Relaxed structures from a DFT study of V on Si's site at the Lomer edge dislocation in Si (Fd-3m)

They can include metastable forms and reference structures, such as a clean host or a free molecule. Learned potentials proposed many of the starting structures, and made any amorphous part.

The defect in the dipole's cell (Si559V, charge -1, net moment 2 μB), relaxed in r2SCAN:
560
Lattice="19.118 -19.3038 -1.9265 19.1181 19.3038 1.9234 0 0 15.3992" pbc="T T T"
Si 19.183 -17.245 -0.002
Si 21.204 -15.863 -0.002
Si 17.369 -15.84 -0.002
Si 15.89 -11.673 -0.002
Si 19.624 -11.734 -0.002
Si 23.465 -11.728 -0.002
Si 12.114 -11.562 -0.003
Si 25.447 -10.366 -0.002
Si 14.04 -10.295 -0.002
Si 17.781 -10.309 -0.002
Si 21.549 -10.339 -0.002
Si 8.277 -6.468 -0.001
Si 12.12 -6.468 -0.001
Si 15.837 -6.299 -0.001
Si 19.556 -6.164 -0.002
Si 23.413 -6.147 -0.002
Si 27.358 -6.035 -0.002
Si 31.282 -6.044 -0.002
Si 10.199 -5.234 -0.001
Si 6.494 -5.018 -0.001
Si 13.905 -5.018 -0.001
Si 17.593 -4.804 -0.002
Si 21.423 -4.768 -0.002
Si 25.309 -4.723 -0.002
Si 33.339 -4.739 -0.002
Si 29.33 -4.584 -0.002
Si 9.015 -1.236 -0.001
Si 11.4 -1.238 0
Si 5.41 -0.761 0
Si 15.018 -0.752 -0.001
Si 26.719 -0.76 -0.003
Si 1.535 -0.704 0
Si 18.961 -0.65 -0.001
Si 35.894 -0.663 -0.003
Si 31.945 -0.555 -0.003
Si 23.189 -0.289 -0.001
Si 23.158 -1.897 1.839
Si 18.842 -18.59 1.924
Si 17.569 -14.483 1.922
Si 21.387 -14.492 1.922
Si 19.523 -13.103 1.922
Si 23.39 -13.132 1.922
Si 15.816 -12.988 1.922
Si 10.191 -9.014 1.92
Si 14.049 -9.007 1.922
Si 17.79 -8.969 1.922
Si 21.555 -8.944 1.921
Si 25.45 -8.929 1.922
Si 29.314 -8.929 1.923
Si 8.262 -7.744 1.923
Si 12.124 -7.747 1.922
Si 15.894 -7.617 1.922
Si 23.474 -7.557 1.919
Si 19.637 -7.542 1.919
Si 27.381 -7.483 1.922
Si 10.203 -3.987 1.923
Si 6.59 -3.715 1.923
Si 13.821 -3.713 1.923
Si 17.425 -3.436 1.916
Si 21.303 -3.345 1.889
Si 25.193 -3.334 1.935
Si 33.467 -3.341 1.923
Si 8.514 -2.472 1.922
Si 11.894 -2.474 1.924
Si 4.989 -2.095 1.925
Si 15.424 -2.092 1.922
Si 19.241 -2.027 1.909
Si 27.144 -1.966 1.949
Si 35.569 -2.019 1.922
Si 31.57 -1.905 1.928
Si 7.935 1.899 1.924
Si 12.45 1.896 1.923
Si 3.93 2.026 1.925
Si 16.448 2.028 1.921
Si 20.289 2.07 1.907
Si 23.909 2.074 1.947
Si 34.495 2.101 1.92
Si 27.549 2.403 1.895
Si 30.963 2.481 1.924
Si 10.192 3.111 1.924
Si 6.038 3.345 1.924
Si 14.342 3.344 1.924
Si 18.279 3.447 1.926
Si 25.595 3.646 1.914
Si 32.893 3.724 1.922
Si 29.233 3.953 1.901
Si 8.255 7.485 1.924
Si 12.129 7.483 1.924
Si 16.034 7.573 1.925
Si 19.868 7.577 1.925
Si 23.609 7.621 1.92
Si 27.366 7.736 1.917
Si 10.194 8.926 1.924
Si 14.057 8.935 1.925
Si 17.948 8.968 1.925
Si 21.721 8.987 1.923
Si 25.45 9.011 1.922
Si 29.299 9.005 1.919
Si 23.684 12.999 1.923
Si 16.112 13.141 1.924
Si 19.978 13.113 1.924
Si 18.114 14.501 1.924
Si 21.93 14.492 1.924
Si 29.35 -3.154 1.951
Si 22.049 3.526 1.965
Si 19.192 -17.245 3.848
Si 21.209 -15.863 3.848
Si 17.381 -15.838 3.848
Si 15.89 -11.674 3.847
Si 19.624 -11.734 3.846
Si 23.465 -11.729 3.847
Si 12.112 -11.568 3.84
Si 25.447 -10.366 3.847
Si 14.037 -10.299 3.844
Si 17.781 -10.309 3.846
Si 21.548 -10.338 3.845
Si 8.278 -6.469 3.848
Si 12.119 -6.471 3.847
Si 15.837 -6.3 3.845
Si 19.56 -6.157 3.833
Si 23.402 -6.157 3.846
Si 10.199 -5.235 3.848
Si 6.495 -5.018 3.848
Si 13.904 -5.019 3.846
Si 17.592 -4.801 3.84
Si 21.428 -4.753 3.816
Si 25.299 -4.743 3.846
Si 33.338 -4.739 3.849
Si 9.008 -1.24 3.849
Si 11.391 -1.241 3.849
Si 5.41 -0.761 3.85
Si 14.988 -0.761 3.847
Si 1.536 -0.704 3.85
Si 18.866 -0.699 3.843
Si 22.736 -0.667 3.836
Si 35.896 -0.663 3.847
Si 26.66 -0.565 3.83
Si 31.952 -0.544 3.847
Si 7.546 0.547 3.849
Si 12.849 0.547 3.848
Si 3.601 0.671 3.85
Si 16.794 0.674 3.845
Si 20.671 0.727 3.834
Si 34.085 0.768 3.848
Si 28.101 1.23 3.848
Si 30.484 1.24 3.847
Si 10.192 4.573 3.849
Si 6.165 4.744 3.849
Si 14.217 4.742 3.849
Si 25.594 4.997 3.827
Si 33.005 5.025 3.846
Si 29.282 5.211 3.829
Si 8.229 6.037 3.849
Si 12.155 6.035 3.849
Si 23.677 6.309 3.846
Si 27.37 6.459 3.84
Si 31.206 6.454 3.836
Si 21.724 10.325 3.847
Si 25.456 10.297 3.846
Si 19.879 11.746 3.849
Si 23.614 11.686 3.848
Si 22.12 15.849 3.848
Si 18.294 15.872 3.849
Si 20.31 17.255 3.848
Si 31.287 -6.053 3.859
Si 27.358 -6.043 3.852
Si 29.336 -4.603 3.863
Si 24.52 0.787 3.851
Si 18.105 4.817 3.85
Si 21.89 4.862 3.877
Si 16.106 6.172 3.851
Si 19.95 6.229 3.864
Si 14.059 10.368 3.85
Si 17.953 10.356 3.851
Si 16.036 11.74 3.85
Si 12.136 11.815 3.851
Si 18.844 -18.589 5.773
Si 17.573 -14.481 5.773
Si 21.389 -14.491 5.773
Si 19.525 -13.101 5.772
Si 23.391 -13.132 5.772
Si 15.821 -12.986 5.775
Si 10.191 -9.017 5.773
Si 14.045 -9.014 5.772
Si 17.791 -8.966 5.767
Si 21.55 -8.948 5.771
Si 25.447 -8.932 5.772
Si 29.313 -8.931 5.775
Si 8.265 -7.743 5.774
Si 12.123 -7.748 5.772
Si 15.891 -7.62 5.77
Si 23.468 -7.563 5.77
Si 19.637 -7.538 5.761
Si 27.378 -7.487 5.774
Si 10.196 -3.99 5.774
Si 6.586 -3.717 5.774
Si 13.809 -3.719 5.773
Si 17.398 -3.452 5.771
Si 21.225 -3.426 5.77
Si 25.162 -3.345 5.771
Si 33.459 -3.338 5.773
Si 29.311 -3.118 5.772
Si 8.508 -2.473 5.773
Si 11.886 -2.476 5.774
Si 4.987 -2.095 5.775
Si 15.407 -2.095 5.772
Si 19.206 -2.043 5.77
Si 23.061 -2.01 5.768
Si 35.565 -2.017 5.772
Si 27.053 -1.896 5.768
Si 31.561 -1.895 5.773
Si 7.937 1.898 5.774
Si 12.453 1.896 5.773
Si 3.933 2.026 5.774
Si 16.456 2.025 5.772
Si 20.312 2.057 5.768
Si 24.103 2.1 5.779
Si 34.513 2.102 5.771
Si 27.61 2.473 5.771
Si 30.991 2.477 5.77
Si 10.194 3.111 5.774
Si 6.04 3.345 5.774
Si 14.347 3.344 5.774
Si 18.295 3.442 5.773
Si 22.114 3.471 5.774
Si 25.693 3.725 5.772
Si 32.913 3.724 5.771
Si 29.298 3.988 5.77
Si 8.255 7.484 5.774
Si 12.13 7.483 5.775
Si 16.035 7.574 5.776
Si 19.865 7.586 5.785
Si 23.616 7.626 5.77
Si 27.372 7.74 5.766
Si 10.194 8.925 5.775
Si 14.057 8.935 5.776
Si 17.945 8.973 5.781
Si 21.725 8.989 5.772
Si 25.456 9.015 5.773
Si 29.304 9.007 5.768
Si 23.684 13 5.772
Si 16.111 13.143 5.774
Si 19.978 13.114 5.774
Si 18.114 14.502 5.774
Si 21.93 14.492 5.773
Si 19.192 -17.245 7.698
Si 21.21 -15.863 7.698
Si 17.382 -15.838 7.698
Si 15.894 -11.668 7.699
Si 19.623 -11.733 7.698
Si 23.464 -11.729 7.697
Si 12.115 -11.566 7.707
Si 25.445 -10.367 7.697
Si 14.04 -10.295 7.703
Si 17.786 -10.3 7.699
Si 21.546 -10.339 7.698
Si 8.275 -6.47 7.7
Si 12.115 -6.473 7.699
Si 15.828 -6.307 7.697
Si 19.536 -6.186 7.698
Si 23.396 -6.164 7.697
Si 27.349 -6.037 7.697
Si 31.275 -6.038 7.697
Si 10.196 -5.235 7.699
Si 6.493 -5.019 7.699
Si 13.899 -5.022 7.699
Si 17.581 -4.81 7.697
Si 21.398 -4.797 7.698
Si 25.288 -4.738 7.697
Si 33.333 -4.736 7.698
Si 29.313 -4.575 7.697
Si 9.006 -1.24 7.699
Si 11.389 -1.242 7.699
Si 5.41 -0.761 7.699
Si 14.984 -0.762 7.698
Si 1.537 -0.704 7.699
Si 18.857 -0.704 7.698
Si 22.729 -0.663 7.698
Si 35.898 -0.662 7.697
Si 26.661 -0.551 7.698
Si 31.954 -0.543 7.697
Si 7.546 0.547 7.699
Si 12.847 0.547 7.699
Si 3.601 0.672 7.699
Si 16.791 0.673 7.698
Si 20.665 0.719 7.698
Si 24.531 0.774 7.699
Si 34.089 0.769 7.697
Si 28.112 1.242 7.697
Si 30.495 1.246 7.698
Si 10.193 4.572 7.699
Si 6.165 4.744 7.699
Si 14.22 4.741 7.699
Si 18.113 4.81 7.698
Si 21.925 4.823 7.699
Si 25.604 5.029 7.697
Si 33.01 5.026 7.698
Si 29.303 5.234 7.698
Si 8.23 6.036 7.699
Si 12.157 6.034 7.699
Si 16.112 6.169 7.698
Si 19.972 6.205 7.699
Si 23.678 6.317 7.698
Si 27.387 6.475 7.698
Si 31.223 6.471 7.697
Si 21.728 10.325 7.698
Si 25.46 10.299 7.698
Si 14.061 10.366 7.703
Si 17.948 10.365 7.7
Si 16.032 11.745 7.7
Si 19.881 11.746 7.699
Si 23.616 11.687 7.697
Si 12.138 11.81 7.706
Si 22.117 15.849 7.698
Si 18.29 15.873 7.698
Si 20.307 17.255 7.698
Si 18.842 -18.59 9.623
Si 17.569 -14.482 9.624
Si 21.387 -14.491 9.623
Si 19.523 -13.102 9.624
Si 23.39 -13.132 9.623
Si 15.818 -12.985 9.623
Si 10.191 -9.014 9.628
Si 14.05 -9.006 9.626
Si 17.792 -8.965 9.63
Si 21.551 -8.948 9.624
Si 25.447 -8.932 9.622
Si 29.314 -8.931 9.62
Si 8.262 -7.744 9.626
Si 12.124 -7.746 9.627
Si 15.895 -7.615 9.627
Si 23.468 -7.563 9.625
Si 19.638 -7.537 9.635
Si 27.378 -7.488 9.62
Si 10.197 -3.989 9.624
Si 6.586 -3.717 9.624
Si 13.81 -3.718 9.623
Si 17.398 -3.452 9.624
Si 21.225 -3.426 9.625
Si 25.162 -3.346 9.624
Si 33.459 -3.338 9.623
Si 29.311 -3.118 9.623
Si 8.508 -2.473 9.624
Si 11.886 -2.475 9.624
Si 4.987 -2.095 9.625
Si 15.408 -2.095 9.624
Si 19.206 -2.043 9.627
Si 23.061 -2.01 9.627
Si 35.565 -2.017 9.622
Si 27.053 -1.896 9.627
Si 31.561 -1.895 9.622
Si 7.937 1.898 9.624
Si 12.453 1.896 9.624
Si 3.933 2.026 9.624
Si 16.456 2.024 9.625
Si 20.312 2.057 9.628
Si 24.104 2.1 9.619
Si 34.513 2.103 9.622
Si 27.61 2.472 9.624
Si 30.991 2.477 9.626
Si 10.194 3.111 9.624
Si 6.04 3.345 9.624
Si 14.348 3.344 9.624
Si 18.295 3.442 9.624
Si 22.114 3.471 9.623
Si 25.693 3.726 9.622
Si 32.913 3.724 9.623
Si 29.298 3.987 9.625
Si 8.254 7.483 9.624
Si 12.131 7.48 9.624
Si 16.038 7.57 9.622
Si 19.867 7.585 9.613
Si 23.617 7.626 9.625
Si 27.373 7.741 9.629
Si 10.195 8.921 9.624
Si 14.061 8.928 9.623
Si 17.946 8.972 9.618
Si 21.725 8.989 9.624
Si 25.457 9.015 9.622
Si 29.305 9.009 9.626
Si 23.682 12.999 9.623
Si 16.107 13.145 9.625
Si 19.976 13.114 9.623
Si 18.111 14.502 9.623
Si 21.929 14.492 9.623
Si 19.183 -17.244 11.548
Si 21.204 -15.863 11.548
Si 17.37 -15.84 11.548
Si 15.89 -11.673 11.55
Si 19.623 -11.734 11.549
Si 23.465 -11.729 11.548
Si 25.447 -10.366 11.548
Si 14.039 -10.295 11.55
Si 21.548 -10.338 11.549
Si 8.277 -6.468 11.55
Si 23.403 -6.157 11.548
Si 31.288 -6.054 11.536
Si 27.358 -6.043 11.542
Si 10.198 -5.234 11.55
Si 6.494 -5.018 11.55
Si 25.299 -4.743 11.549
Si 33.339 -4.741 11.545
Si 29.336 -4.604 11.532
Si 9.008 -1.239 11.549
Si 11.391 -1.241 11.549
Si 5.41 -0.761 11.549
Si 14.988 -0.761 11.55
Si 1.536 -0.704 11.55
Si 35.896 -0.663 11.547
Si 31.952 -0.544 11.547
Si 7.546 0.547 11.549
Si 12.849 0.547 11.55
Si 3.601 0.672 11.549
Si 24.52 0.787 11.547
Si 34.085 0.768 11.545
Si 28.101 1.23 11.547
Si 30.484 1.24 11.548
Si 10.192 4.572 11.549
Si 6.164 4.744 11.549
Si 14.217 4.741 11.549
Si 18.106 4.815 11.547
Si 21.891 4.861 11.522
Si 33.007 5.027 11.548
Si 8.229 6.036 11.549
Si 12.155 6.034 11.549
Si 16.108 6.17 11.548
Si 19.951 6.228 11.534
Si 23.678 6.31 11.549
Si 21.724 10.325 11.549
Si 25.457 10.297 11.549
Si 14.062 10.364 11.544
Si 17.953 10.356 11.547
Si 16.036 11.739 11.547
Si 19.879 11.746 11.548
Si 23.614 11.686 11.548
Si 12.138 11.809 11.542
Si 22.117 15.849 11.548
Si 18.29 15.873 11.549
Si 20.307 17.255 11.548
Si 12.114 -11.562 11.551
Si 17.781 -10.309 11.551
Si 12.12 -6.467 11.55
Si 15.839 -6.297 11.552
Si 19.561 -6.156 11.563
Si 13.905 -5.017 11.551
Si 17.594 -4.799 11.556
Si 21.428 -4.752 11.579
Si 18.866 -0.699 11.554
Si 22.736 -0.668 11.56
Si 26.66 -0.565 11.565
Si 16.795 0.674 11.552
Si 20.671 0.727 11.562
Si 25.596 4.998 11.567
Si 29.283 5.212 11.565
Si 27.371 6.46 11.555
Si 31.207 6.455 11.557
Si 29.35 -3.154 13.443
Si 27.144 -1.967 13.445
Si 22.051 3.524 13.433
Si 18.84 -18.59 13.473
Si 17.567 -14.483 13.473
Si 21.386 -14.492 13.473
Si 19.521 -13.103 13.473
Si 23.389 -13.132 13.472
Si 15.814 -12.989 13.473
Si 10.191 -9.012 13.474
Si 14.049 -9.007 13.473
Si 17.79 -8.968 13.474
Si 21.555 -8.944 13.474
Si 25.45 -8.929 13.472
Si 29.314 -8.929 13.471
Si 8.261 -7.744 13.474
Si 12.124 -7.745 13.474
Si 15.894 -7.616 13.475
Si 23.474 -7.557 13.475
Si 19.637 -7.542 13.477
Si 27.381 -7.483 13.472
Si 10.203 -3.987 13.474
Si 6.59 -3.715 13.475
Si 13.821 -3.712 13.475
Si 17.425 -3.435 13.48
Si 21.304 -3.344 13.507
Si 25.193 -3.334 13.46
Si 33.468 -3.343 13.471
Si 8.514 -2.472 13.475
Si 11.894 -2.474 13.474
Si 4.989 -2.095 13.474
Si 15.424 -2.091 13.475
Si 19.242 -2.026 13.488
Si 35.569 -2.019 13.471
Si 31.57 -1.906 13.466
Si 7.935 1.899 13.474
Si 12.45 1.896 13.475
Si 3.929 2.026 13.474
Si 16.448 2.027 13.476
Si 20.29 2.07 13.49
Si 23.912 2.073 13.454
Si 34.495 2.102 13.473
Si 27.55 2.404 13.5
Si 30.964 2.482 13.471
Si 10.192 3.11 13.474
Si 6.038 3.345 13.474
Si 14.342 3.344 13.475
Si 18.28 3.446 13.472
Si 25.595 3.646 13.479
Si 32.894 3.725 13.472
Si 29.234 3.954 13.493
Si 8.254 7.484 13.474
Si 12.129 7.483 13.473
Si 16.034 7.573 13.473
Si 19.868 7.577 13.472
Si 23.609 7.621 13.475
Si 27.366 7.737 13.478
Si 10.194 8.925 13.473
Si 14.057 8.934 13.472
Si 17.948 8.967 13.473
Si 21.721 8.987 13.473
Si 25.45 9.011 13.474
Si 29.299 9.006 13.476
Si 23.684 13 13.473
Si 16.112 13.14 13.472
Si 19.978 13.113 13.473
Si 18.114 14.501 13.473
Si 21.93 14.492 13.473
Si 23.158 -1.897 13.557
Si 7.547 0.547 15.399
Si 12.864 0.549 15.399
Si 3.6 0.671 15.399
Si 16.836 0.681 15.398
Si 20.819 0.749 15.398
Si 34.078 0.763 15.396
Si 28.105 1.094 15.396
Si 30.499 1.246 15.397
V 25.171 1.275 15.402
Si 10.19 4.573 15.399
Si 6.164 4.744 15.399
Si 14.215 4.743 15.399
Si 18.1 4.816 15.398
Si 21.896 4.831 15.398
Si 25.576 4.982 15.396
Si 33.002 5.025 15.397
Si 29.283 5.227 15.397
Si 8.228 6.037 15.399
Si 12.153 6.036 15.399
Si 16.104 6.173 15.399
Si 19.958 6.213 15.398
Si 23.665 6.303 15.397
Si 27.356 6.448 15.397
Si 31.21 6.462 15.397
Si 21.724 10.324 15.398
Si 25.456 10.297 15.398
Si 14.06 10.368 15.398
Si 17.952 10.356 15.398
Si 16.036 11.74 15.398
Si 19.879 11.746 15.398
Si 23.613 11.686 15.397
Si 12.136 11.815 15.397
Si 22.12 15.848 15.398
Si 18.293 15.872 15.398
Si 20.309 17.255 15.398
